Relaxed crystal structures

LiAuSb (F-43m), relaxed in PBEsol:
{"group": "F-43m", "cell": {"a": 6.29}, "sites": [["Li", "4b", 0.5, 0.5, 0.5], ["Au", "4c", 0.25, 0.25, 0.25], ["Sb", "4a", 0, 0, 0]]}

LiAuSn (F-43m), relaxed in r2SCAN:
{"group": "F-43m", "cell": {"a": 6.331}, "sites": [["Li", "4b", 0.5, 0.5, 0.5], ["Au", "4c", 0.25, 0.25, 0.25], ["Sn", "4a", 0, 0, 0]]}
